Relaxed structures from a DFT study of these cases:
- bis(cyclopentadienyl)ruthenium adsorbed on a full inhibitor layer of acetic acid (bound by AcOH → C2H3O2* + ½ H2; 6.7 per nm²) on bare Cu(111)
- bis(cyclopentadienyl)ruthenium adsorbed on a full inhibitor layer of acetic acid (bound by AcOH → C2H3O2* + ½ H2; 6.7 per nm²), less one molecule per cell, on bare Cu(111)
- the reaction RuCp2 → C10H9Ru* + H* (by C-H scission; RuCp2 = bis(cyclopentadienyl)ruthenium) at a full inhibitor layer of acetic acid (bound by AcOH → C2H3O2* + ½ H2; 6.7 per nm²), less one molecule per cell, on bare Cu(111)

They can include metastable forms and reference structures, such as a clean host or a free molecule. Learned potentials proposed many of the starting structures, and made any amorphous part.

A slab (C30Cu108H40O20Ru), relaxed in r2SCAN+rVV10 with the first 54 atoms held:
199
Lattice="13.0813 0 0 -6.5407 11.3288 0 0 0 30" pbc="T T F"
Cu 2.907 0 6
Cu 7.267 0 6
Cu 11.628 0 6
Cu 0.727 1.259 6
Cu 5.087 1.259 6
Cu 9.448 1.259 6
Cu -1.454 2.518 6
Cu 2.907 2.518 6
Cu 7.267 2.518 6
Cu 0.727 3.776 6
Cu 5.087 3.776 6
Cu 9.448 3.776 6
Cu -1.454 5.035 6
Cu 2.907 5.035 6
Cu 7.267 5.035 6
Cu -3.634 6.294 6
Cu 0.727 6.294 6
Cu 5.087 6.294 6
Cu -1.454 7.553 6
Cu 2.907 7.553 6
Cu 7.267 7.553 6
Cu -3.634 8.811 6
Cu 0.727 8.811 6
Cu 5.087 8.811 6
Cu -5.814 10.07 6
Cu -1.453 10.07 6
Cu 2.907 10.07 6
Cu 1.454 0 8.056
Cu 5.814 0 8.056
Cu 10.174 0 8.056
Cu -0.727 1.259 8.056
Cu 3.634 1.259 8.056
Cu 7.994 1.259 8.056
Cu 1.454 2.518 8.056
Cu 5.814 2.518 8.056
Cu 10.174 2.518 8.056
Cu -0.727 3.776 8.056
Cu 3.634 3.776 8.056
Cu 7.994 3.776 8.056
Cu -2.907 5.035 8.056
Cu 1.454 5.035 8.056
Cu 5.814 5.035 8.056
Cu -0.727 6.294 8.056
Cu 3.634 6.294 8.056
Cu 7.994 6.294 8.056
Cu -2.907 7.553 8.056
Cu 1.454 7.553 8.056
Cu 5.814 7.553 8.056
Cu -5.087 8.811 8.056
Cu -0.727 8.811 8.056
Cu 3.634 8.811 8.056
Cu -2.907 10.07 8.056
Cu 1.454 10.07 8.056
Cu 5.814 10.07 8.056
Cu 6.513 1.24 10.062
Cu 10.899 1.241 10.143
Cu 4.342 2.489 10.141
Cu 8.735 2.498 10.081
Cu 2.158 3.733 10.085
Cu 6.539 3.753 10.069
Cu 10.895 3.755 10.144
Cu -0.019 5.001 10.119
Cu 4.36 5.016 10.075
Cu 8.693 5.005 10.084
Cu -2.182 6.272 10.068
Cu 2.16 6.288 10.088
Cu 6.519 6.285 10.123
Cu -0.005 7.538 10.054
Cu 4.35 7.54 10.14
Cu 8.695 7.562 10.083
Cu -2.21 8.807 10.132
Cu 2.195 8.801 10.085
Cu 6.532 8.797 10.149
Cu -0.026 10.048 10.058
Cu -2.203 11.312 10.131
Cu 2.2 11.313 10.097
Cu 2.17 1.243 10.156
Cu -0.005 2.488 10.164
Cu -4.381 10.052 10.172
Cu 4.362 10.06 10.155
Cu 6.537 11.31 10.18
Cu 7.266 2.45 12.036
Cu 2.897 5.028 12.014
Cu 9.438 6.262 11.999
Cu 0.722 8.819 12.03
Cu 0.711 11.295 12.014
Cu 5.114 3.746 12.088
Cu 9.4 3.786 12.142
Cu 7.243 4.983 12.127
Cu 0.711 6.292 12.096
Cu -1.445 7.534 12.061
Cu 0.756 1.242 12.227
Cu 5.114 1.237 12.178
Cu 9.402 1.256 12.156
Cu 11.618 2.518 12.178
Cu 2.939 2.55 12.198
Cu 0.724 3.789 12.162
Cu -1.517 5.021 12.172
Cu 5.017 6.27 12.165
Cu 2.847 7.519 12.154
Cu 7.268 7.478 12.157
Cu -3.617 8.747 12.215
Cu 5.063 8.78 12.165
Cu -1.428 10.037 12.155
Cu 7.258 10.017 12.23
Cu 2.857 10.052 12.169
Cu -3.613 11.292 12.166
Cu 5.045 11.327 12.209
O -0.312 7.15 13.738
O 6.164 4.141 13.828
O 8.618 1.615 13.981
O 1.124 4.305 14.037
O 7.721 6.901 14.03
O 2.954 0.053 14.104
O 5.609 1.081 14.091
O 11.584 2.45 14.12
O 3.109 3.257 14.103
O 9.03 3.818 14.094
O 4.881 5.945 14.138
O 2.532 7.6 14.097
O -3.43 8.048 14.102
O 5.166 8.738 14.099
O 2.359 9.841 14.07
O -0.911 10.159 14.052
O 11.428 0.213 14.152
O 1.065 1.256 14.175
O -1.598 5.371 14.154
O 7.164 9.748 14.182
C -0.883 6.316 14.537
C 8.729 2.715 14.612
C 2.172 3.924 14.63
C 5.557 4.993 14.573
C 8.784 7.283 14.608
C -0.8 11.277 14.633
C 2.054 0.688 14.713
C 11.534 1.338 14.709
C 2.448 8.724 14.658
C 6.166 9.191 14.713
H 9.399 5.692 15.811
H 2.657 5.391 16.049
C -0.63 6.552 15.99
C 9.036 6.711 15.974
C 8.436 2.664 16.084
C 2.318 4.351 16.064
C 5.695 4.802 16.053
H 0.449 6.544 16.146
C -0.402 11.247 16.083
H 0.691 11.242 16.105
C 2.185 0.772 16.207
C 11.608 1.345 16.213
H 7.352 2.616 16.191
C 2.41 8.758 16.163
C 6.159 9.042 16.211
H 5.38 3.79 16.31
H 6.749 4.898 16.312
H -0.996 7.548 16.253
H 3.236 0.831 16.484
H -0.495 0.958 16.499
H 8.85 1.758 16.52
H 8.106 6.662 16.538
H -3.294 7.275 16.519
H 5.715 8.083 16.479
H 1.372 8.884 16.476
H 2.976 9.617 16.522
H 10.853 0.678 16.629
H 5.787 0.81 16.6
H 1.637 1.624 16.603
H 11.491 2.354 16.604
H 8.814 3.546 16.596
H 3.05 3.744 16.588
H 1.352 4.311 16.566
H 5.106 5.535 16.598
H -1.11 5.795 16.605
H 2.808 7.837 16.583
H 7.165 9.131 16.619
H 5.538 9.834 16.633
H -0.764 10.344 16.571
H -4.761 11.185 16.644
H -2.867 9.413 17.101
C -3.084 9.558 18.15
H 0.324 7.751 18.252
H -4.514 7.897 18.621
H 4.653 0.052 18.662
C -3.967 8.767 18.95
C -2.576 10.61 18.973
H -1.43 5.902 19.14
C -0.109 7.71 19.238
C -1.035 6.73 19.71
Ru -1.967 8.698 19.817
C 0.155 8.619 20.307
C -4.003 9.33 20.262
H 0.815 9.472 20.263
C -3.144 10.471 20.276
C -1.342 7.033 21.071
H -4.578 8.958 21.096
H -2.954 11.113 21.121
C -0.607 8.202 21.44
H -2.009 6.477 21.711
H -0.625 8.684 22.405

A slab (C30Cu108H40O20Ru), relaxed in r2SCAN+rVV10 with the first 54 atoms held:
199
Lattice="13.0813 0 0 -6.5407 11.3288 0 0 0 30" pbc="T T F"
Cu 2.907 0 6
Cu 7.267 0 6
Cu 11.628 0 6
Cu 0.727 1.259 6
Cu 5.087 1.259 6
Cu 9.448 1.259 6
Cu -1.454 2.518 6
Cu 2.907 2.518 6
Cu 7.267 2.518 6
Cu 0.727 3.776 6
Cu 5.087 3.776 6
Cu 9.448 3.776 6
Cu -1.454 5.035 6
Cu 2.907 5.035 6
Cu 7.267 5.035 6
Cu -3.634 6.294 6
Cu 0.727 6.294 6
Cu 5.087 6.294 6
Cu -1.454 7.553 6
Cu 2.907 7.553 6
Cu 7.267 7.553 6
Cu -3.634 8.811 6
Cu 0.727 8.811 6
Cu 5.087 8.811 6
Cu -5.814 10.07 6
Cu -1.453 10.07 6
Cu 2.907 10.07 6
Cu 1.454 0 8.056
Cu 5.814 0 8.056
Cu 10.174 0 8.056
Cu -0.727 1.259 8.056
Cu 3.634 1.259 8.056
Cu 7.994 1.259 8.056
Cu 1.454 2.518 8.056
Cu 5.814 2.518 8.056
Cu 10.174 2.518 8.056
Cu -0.727 3.776 8.056
Cu 3.634 3.776 8.056
Cu 7.994 3.776 8.056
Cu -2.907 5.035 8.056
Cu 1.454 5.035 8.056
Cu 5.814 5.035 8.056
Cu -0.727 6.294 8.056
Cu 3.634 6.294 8.056
Cu 7.994 6.294 8.056
Cu -2.907 7.553 8.056
Cu 1.454 7.553 8.056
Cu 5.814 7.553 8.056
Cu -5.087 8.811 8.056
Cu -0.727 8.811 8.056
Cu 3.634 8.811 8.056
Cu -2.907 10.07 8.056
Cu 1.454 10.07 8.056
Cu 5.814 10.07 8.056
Cu 6.509 1.245 10.065
Cu 10.904 1.242 10.133
Cu 4.341 2.49 10.145
Cu 8.735 2.507 10.08
Cu 2.157 3.73 10.086
Cu 6.541 3.748 10.079
Cu 10.895 3.762 10.147
Cu -0.019 5.004 10.123
Cu 4.363 5.011 10.077
Cu 8.695 5.008 10.088
Cu -2.176 6.278 10.072
Cu 2.158 6.279 10.084
Cu 6.52 6.284 10.122
Cu 4.351 7.536 10.131
Cu 0.004 7.554 10.077
Cu 8.695 7.562 10.084
Cu -2.21 8.806 10.133
Cu 2.19 8.791 10.086
Cu 6.535 8.795 10.149
Cu -0.025 10.043 10.072
Cu 4.365 10.062 10.14
Cu -2.207 11.312 10.133
Cu 2.192 11.315 10.081
Cu 2.169 1.243 10.158
Cu -0.004 2.492 10.162
Cu -4.384 10.052 10.175
Cu 6.536 11.31 10.185
Cu 2.901 5.013 12.013
Cu 9.445 6.268 12.001
Cu 0.704 11.309 12.012
Cu 9.422 1.252 12.119
Cu 7.276 2.449 12.055
Cu 5.121 3.741 12.101
Cu 7.25 4.984 12.128
Cu 0.713 6.295 12.101
Cu -1.436 7.544 12.074
Cu 2.861 7.484 12.138
Cu 0.748 8.841 12.093
Cu 5.05 8.776 12.146
Cu 2.884 10.056 12.121
Cu 0.739 1.245 12.224
Cu 5.108 1.235 12.178
Cu 2.935 2.542 12.201
Cu 11.615 2.522 12.166
Cu 0.725 3.792 12.167
Cu 9.41 3.8 12.157
Cu -1.511 5.03 12.183
Cu 5.026 6.259 12.159
Cu 7.262 7.475 12.16
Cu -3.629 8.749 12.208
Cu -1.436 10.04 12.153
Cu 7.239 10.013 12.241
Cu -3.631 11.293 12.173
Cu 5.036 11.327 12.22
O -0.308 7.156 13.759
O 8.41 1.68 13.851
O 6.152 4.137 13.852
O 1.936 9.635 13.873
O 1.138 4.301 14.044
O 7.685 6.913 14.044
O 2.872 0.03 14.113
O 5.505 1.071 14.104
O 11.54 2.459 14.103
O 3.097 3.205 14.113
O 9.019 3.815 14.135
O 4.887 5.958 14.131
O 2.543 7.495 14.115
O -3.457 8.047 14.084
O 5.068 8.777 14.081
O -1.055 10.15 14.07
O 11.291 0.231 14.176
O 0.989 1.243 14.181
O -1.588 5.374 14.173
O 7.087 9.741 14.199
C 8.607 2.72 14.574
C 2.174 3.889 14.639
C 5.561 5.012 14.582
C -0.872 6.316 14.556
C 8.763 7.283 14.602
C 2.273 8.62 14.581
C 1.96 0.647 14.72
C 11.433 1.365 14.713
C 6.066 9.211 14.712
C -0.98 11.266 14.657
H 9.299 5.657 15.805
C 8.276 2.565 16.028
C -0.604 6.543 16.012
C 9.046 6.71 15.961
H 7.191 2.482 16.099
C 2.324 4.299 16.079
C 5.716 4.867 16.066
H 2.67 5.337 16.079
C 2.311 8.837 16.065
C -0.746 11.231 16.143
C 2.04 0.663 16.222
C 11.49 1.419 16.218
H 0.475 6.5 16.166
C 6.017 9.084 16.211
H 6.773 4.968 16.312
H -0.931 7.552 16.273
H 2.878 9.747 16.266
H 0.333 11.164 16.303
H 8.699 1.635 16.405
H 5.399 3.867 16.365
H -3.203 7.218 16.434
H 1.292 8.988 16.427
H 3.069 0.539 16.548
H -0.572 1.165 16.513
H 5.419 8.216 16.485
H 5.434 0.814 16.617
H 1.619 1.584 16.623
H 11.262 2.421 16.574
H 8.628 3.412 16.613
H 3.055 3.679 16.592
H 1.359 4.258 16.581
H 5.135 5.621 16.592
H -1.105 5.799 16.627
H 8.163 6.772 16.594
H 2.763 7.988 16.572
H 7.016 9.016 16.641
H 5.529 9.976 16.611
H -1.217 10.355 16.587
H -5.086 11.149 16.598
H 10.816 0.686 16.659
H -3.546 9.309 17.198
H 6.664 7.05 18.196
C -3.283 9.329 18.246
H -2.177 7.399 18.542
H -4.118 11.289 18.937
C -2.552 8.324 18.954
C 6.842 7.373 19.209
C -3.579 10.383 19.165
H 5.812 9.36 19.289
C 6.385 8.595 19.791
Ru -4.517 8.544 19.868
H 8.017 5.678 20.08
C 7.553 6.644 20.21
C -2.397 8.759 20.306
C -3.033 10.031 20.436
H -1.887 8.221 21.09
C 6.812 8.619 21.154
H -3.089 10.623 21.336
C 7.534 7.414 21.413
H 6.621 9.409 21.864
H 7.984 7.134 22.352

A slab (C30Cu108H40O20Ru), relaxed in r2SCAN+rVV10 with the first 54 atoms held:
199
Lattice="13.0813 0 0 -6.5407 11.3288 0 0 0 30" pbc="T T F"
Cu 2.907 0 6
Cu 7.267 0 6
Cu 11.628 0 6
Cu 0.727 1.259 6
Cu 5.087 1.259 6
Cu 9.448 1.259 6
Cu -1.454 2.518 6
Cu 2.907 2.518 6
Cu 7.267 2.518 6
Cu 0.727 3.776 6
Cu 5.087 3.776 6
Cu 9.448 3.776 6
Cu -1.454 5.035 6
Cu 2.907 5.035 6
Cu 7.267 5.035 6
Cu -3.634 6.294 6
Cu 0.727 6.294 6
Cu 5.087 6.294 6
Cu -1.454 7.553 6
Cu 2.907 7.553 6
Cu 7.267 7.553 6
Cu -3.634 8.811 6
Cu 0.727 8.811 6
Cu 5.087 8.811 6
Cu -5.814 10.07 6
Cu -1.453 10.07 6
Cu 2.907 10.07 6
Cu 1.454 0 8.056
Cu 5.814 0 8.056
Cu 10.174 0 8.056
Cu -0.727 1.259 8.056
Cu 3.634 1.259 8.056
Cu 7.994 1.259 8.056
Cu 1.454 2.518 8.056
Cu 5.814 2.518 8.056
Cu 10.174 2.518 8.056
Cu -0.727 3.776 8.056
Cu 3.634 3.776 8.056
Cu 7.994 3.776 8.056
Cu -2.907 5.035 8.056
Cu 1.454 5.035 8.056
Cu 5.814 5.035 8.056
Cu -0.727 6.294 8.056
Cu 3.634 6.294 8.056
Cu 7.994 6.294 8.056
Cu -2.907 7.553 8.056
Cu 1.454 7.553 8.056
Cu 5.814 7.553 8.056
Cu -5.087 8.811 8.056
Cu -0.727 8.811 8.056
Cu 3.634 8.811 8.056
Cu -2.907 10.07 8.056
Cu 1.454 10.07 8.056
Cu 5.814 10.07 8.056
Cu 6.521 1.223 10.069
Cu 10.895 1.25 10.15
Cu 4.342 2.491 10.127
Cu 8.739 2.497 10.084
Cu 2.158 3.732 10.082
Cu 6.541 3.746 10.066
Cu 10.903 3.761 10.143
Cu -0.011 5.015 10.124
Cu 4.355 5.014 10.073
Cu 8.694 5.01 10.076
Cu -2.163 6.288 10.081
Cu 2.157 6.29 10.068
Cu 6.51 6.282 10.129
Cu 4.337 7.541 10.122
Cu 0.01 7.56 10.093
Cu 8.685 7.553 10.077
Cu -2.192 8.789 10.116
Cu 2.162 8.809 10.097
Cu 0.002 10.026 10.071
Cu 4.351 10.061 10.139
Cu -2.201 11.309 10.109
Cu 2.2 11.317 10.099
Cu 2.17 1.241 10.161
Cu -0.003 2.489 10.176
Cu 6.529 8.794 10.15
Cu -4.395 10.056 10.152
Cu 6.532 11.309 10.186
Cu 7.264 2.443 12.034
Cu 2.887 5.033 12.009
Cu 9.445 6.267 11.992
Cu 0.721 11.256 12.018
Cu 5.11 1.229 12.14
Cu 5.114 3.747 12.077
Cu 9.404 3.792 12.117
Cu 7.241 4.98 12.122
Cu 0.712 6.321 12.091
Cu 2.825 7.534 12.09
Cu -1.403 7.571 12.112
Cu -3.627 8.743 12.138
Cu 5.045 8.773 12.13
Cu 2.843 10.043 12.127
Cu -1.4 10.052 12.074
Cu 11.577 0 12.191
Cu 0.766 1.232 12.241
Cu 9.383 1.26 12.193
Cu 2.942 2.545 12.189
Cu 11.619 2.526 12.197
Cu 0.729 3.798 12.166
Cu -1.493 5.052 12.16
Cu 5.003 6.272 12.157
Cu 7.267 7.459 12.18
Cu -3.608 11.272 12.159
Cu 7.243 9.998 12.251
O 6.138 4.176 13.837
O 1.173 4.297 14.039
O -0.601 7.315 13.97
O 2.303 7.601 13.957
O 2.271 9.85 13.977
O 11.393 0.195 14.129
O 5.548 1.252 14.09
O 8.681 1.68 14.088
O 3.101 3.147 14.128
O 9.04 3.896 14.05
O -1.582 5.309 14.126
O 4.766 5.918 14.127
O 5.051 8.717 14.056
O -3.584 11.279 14.127
O 1.084 1.174 14.212
O 11.615 2.426 14.155
O 7.595 6.889 14.158
O -3.641 8.105 14.213
O 7.053 9.712 14.23
O -0.677 10.364 14.195
Cu -2.132 9.19 14.281
C 2.198 8.72 14.531
C 8.838 2.807 14.646
C 5.473 4.989 14.569
C -0.994 6.287 14.629
C 5.877 0.227 14.707
C 2.041 0.565 14.748
C 11.557 1.299 14.713
C 2.172 3.821 14.65
C 6.027 9.16 14.711
C 8.61 7.299 14.758
H 7.471 0.032 16.041
H 9.277 5.764 16.007
C 1.942 8.708 16.014
C 6.427 0.349 16.092
C 2.248 4.126 16.123
C 5.588 4.796 16.052
C -0.71 6.283 16.103
C 8.902 6.784 16.134
C 2.129 0.539 16.248
C 11.68 1.242 16.213
C 8.79 2.876 16.151
H 2.5 5.184 16.23
H 0.372 6.264 16.232
H 0.863 8.8 16.162
C 5.933 8.972 16.204
H 5.457 3.74 16.291
H 6.597 5.089 16.346
H 6.376 1.381 16.426
H 7.895 3.421 16.45
H 5.638 7.941 16.405
H 12.523 0.599 16.46
H 9.658 3.437 16.5
H 2.286 7.775 16.457
H 2.431 9.56 16.486
H 3.167 0.533 16.571
H 10.784 0.786 16.635
H 8.777 1.888 16.6
H -1.248 2.233 16.635
H 3.006 3.525 16.617
H 1.27 3.965 16.578
H -1.153 5.411 16.578
H 4.865 5.406 16.587
H -1.079 7.199 16.568
H -3.432 7.386 16.645
H 5.147 9.624 16.588
H -4.87 10.937 16.588
H 1.593 1.376 16.692
H 7.988 6.744 16.725
H 6.875 9.201 16.701
H -0.641 11.03 16.792
H -2.472 9.658 16.928
H 4.495 1.895 17.74
C -2.425 9.438 17.988
H -0.24 9.079 18.349
H -4.574 9.56 18.617
C -1.247 9.127 18.737
C 4.539 1.635 18.786
C -3.542 9.382 18.879
H 6.725 1.29 19.129
H 2.395 1.747 19.418
C 5.72 1.315 19.522
Ru -2.165 10.927 19.556
C 3.426 1.558 19.676
C -1.637 8.881 20.089
C -3.054 9.037 20.177
C 5.337 1.043 20.871
H -0.976 8.62 20.901
C 3.919 1.192 20.966
H -3.652 8.915 21.066
H 6.002 0.774 21.677
H 3.326 1.056 21.857

A slab (C30Cu108H40O20Ru), relaxed in r2SCAN+rVV10 with the first 54 atoms held:
199
Lattice="13.0813 0 0 -6.5407 11.3288 0 0 0 30" pbc="T T F"
Cu 2.907 0 6
Cu 7.267 0 6
Cu 11.628 0 6
Cu 0.727 1.259 6
Cu 5.087 1.259 6
Cu 9.448 1.259 6
Cu -1.454 2.518 6
Cu 2.907 2.518 6
Cu 7.267 2.518 6
Cu 0.727 3.776 6
Cu 5.087 3.776 6
Cu 9.448 3.776 6
Cu -1.454 5.035 6
Cu 2.907 5.035 6
Cu 7.267 5.035 6
Cu -3.634 6.294 6
Cu 0.727 6.294 6
Cu 5.087 6.294 6
Cu -1.454 7.553 6
Cu 2.907 7.553 6
Cu 7.267 7.553 6
Cu -3.634 8.811 6
Cu 0.727 8.811 6
Cu 5.087 8.811 6
Cu -5.814 10.07 6
Cu -1.453 10.07 6
Cu 2.907 10.07 6
Cu 1.454 0 8.056
Cu 5.814 0 8.056
Cu 10.174 0 8.056
Cu -0.727 1.259 8.056
Cu 3.634 1.259 8.056
Cu 7.994 1.259 8.056
Cu 1.454 2.518 8.056
Cu 5.814 2.518 8.056
Cu 10.174 2.518 8.056
Cu -0.727 3.776 8.056
Cu 3.634 3.776 8.056
Cu 7.994 3.776 8.056
Cu -2.907 5.035 8.056
Cu 1.454 5.035 8.056
Cu 5.814 5.035 8.056
Cu -0.727 6.294 8.056
Cu 3.634 6.294 8.056
Cu 7.994 6.294 8.056
Cu -2.907 7.553 8.056
Cu 1.454 7.553 8.056
Cu 5.814 7.553 8.056
Cu -5.087 8.811 8.056
Cu -0.727 8.811 8.056
Cu 3.634 8.811 8.056
Cu -2.907 10.07 8.056
Cu 1.454 10.07 8.056
Cu 5.814 10.07 8.056
Cu 8.727 0.003 10.093
Cu 6.521 1.243 10.073
Cu 10.894 1.246 10.124
Cu 8.723 2.518 10.077
Cu 6.531 3.75 10.1
Cu 10.899 3.758 10.121
Cu 0.01 4.986 10.102
Cu 4.339 5.003 10.122
Cu 8.707 5.04 10.089
Cu -2.182 6.275 10.077
Cu 2.175 6.261 10.106
Cu 6.519 6.283 10.106
Cu 0.01 7.519 10.076
Cu 4.343 7.539 10.095
Cu 8.68 7.553 10.086
Cu -2.204 8.778 10.086
Cu 2.191 8.814 10.083
Cu 6.529 8.793 10.142
Cu -0.001 10.035 10.07
Cu 4.348 10.075 10.127
Cu -2.217 11.327 10.098
Cu 2.179 1.25 10.169
Cu 0.001 2.477 10.152
Cu 4.351 2.51 10.15
Cu 2.184 3.732 10.152
Cu -4.393 10.062 10.154
Cu 6.53 11.304 10.172
Cu 5.127 1.186 12.118
Cu 9.401 1.297 12.133
Cu 7.271 2.451 12.082
Cu 11.593 2.525 12.15
Cu 9.419 3.844 12.103
Cu -1.481 4.998 12.107
Cu 7.249 5 12.111
Cu 0.734 6.246 12.106
Cu -3.633 6.309 12.06
Cu 5.042 6.296 12.097
Cu -1.417 7.596 12.093
Cu 2.872 7.555 12.09
Cu -3.624 8.785 12.123
Cu 0.711 8.806 12.097
Cu 5.017 8.81 12.095
Cu -1.436 10.03 12.053
Cu 0.693 11.267 12.054
Cu 11.581 0.026 12.193
Cu 0.764 1.199 12.21
Cu 0.731 3.713 12.165
Cu 5.139 3.765 12.175
Cu 2.89 5.02 12.168
Cu 7.241 7.465 12.187
Cu 7.223 9.979 12.243
Cu 2.85 10.143 12.163
Cu -3.605 11.241 12.19
Cu 2.989 2.484 12.26
O -0.828 6.26 13.536
O 1.762 8.05 13.739
O -3.385 7.516 13.778
O 8.307 1.92 13.89
O 5.354 1.269 14.041
O 8.944 4.058 14.041
O 5.933 4.197 14.05
O 4.991 6.222 14.027
O 4.881 8.839 14.011
O 11.346 0.257 14.138
O 0.98 1.056 14.144
O 11.386 2.49 14.086
O 0.797 3.828 14.11
O 2.543 5.225 14.091
O -3.735 11.078 14.144
O 3.508 2.532 14.212
O 7.584 6.996 14.233
O 6.955 9.65 14.2
O 2.35 10.161 14.154
C 2.13 8.995 14.539
C 8.56 2.977 14.558
C 5.459 5.233 14.624
C 8.714 7.369 14.599
C 1.87 0.379 14.719
C 11.368 1.384 14.691
C 4.494 1.914 14.703
C 1.672 4.528 14.68
C 5.879 9.205 14.683
C -0.975 6.448 14.854
H -2.636 5.192 15.228
H -1.111 4.365 15.291
O -0.638 7.479 15.397
C -1.604 5.296 15.571
C 8.361 2.944 16.042
C -4.085 7.732 16.024
H 2.831 7.686 16.023
C 2.254 8.611 15.974
C 5.49 5.313 16.125
H -4.184 8.82 16.077
C 1.814 0.334 16.221
C 11.354 1.411 16.196
C 4.674 1.901 16.192
C 1.674 4.583 16.183
C 5.738 9.099 16.176
H 7.457 3.514 16.256
H -3.061 7.486 16.298
H 8.242 1.926 16.405
H 5.7 2.174 16.433
H 6.406 5.842 16.4
H 5.223 8.172 16.421
H 1.255 8.407 16.366
H -1.374 9.381 16.436
H 4.546 0.879 16.544
H 9.191 3.446 16.539
H 2.675 4.35 16.546
H 1.443 5.604 16.495
H 4.641 5.899 16.473
H 5.115 9.929 16.514
H -5.634 11.136 16.513
H 10.526 0.802 16.563
H 12.282 0.97 16.555
H 1.754 1.351 16.611
H 11.275 2.427 16.572
H 0.948 3.894 16.609
H 5.488 4.334 16.592
H -1.577 5.463 16.647
H 2.731 9.398 16.552
H -3.865 11.152 16.64
H 3.966 2.553 16.696
H 8.279 7.274 16.702
H 6.699 9.141 16.68
H 0.792 10.846 17.018
C -1.237 9.969 17.331
C -0.075 10.736 17.651
H 0.127 6.614 17.929
C -2.162 10.112 18.412
H -3.134 9.647 18.48
H 2.29 7.99 18.773
C 6.259 0.025 18.922
C 0.234 7.109 18.881
Ru -0.35 9.182 19.155
C 1.371 7.854 19.321
H 6.953 0.674 19.434
C -1.573 10.968 19.395
H -1.736 6.719 19.871
C -0.762 7.181 19.902
H -2.026 11.271 20.327
C 1.075 8.39 20.611
C -0.243 7.974 20.971
H 1.733 9 21.211
H -0.754 8.213 21.89
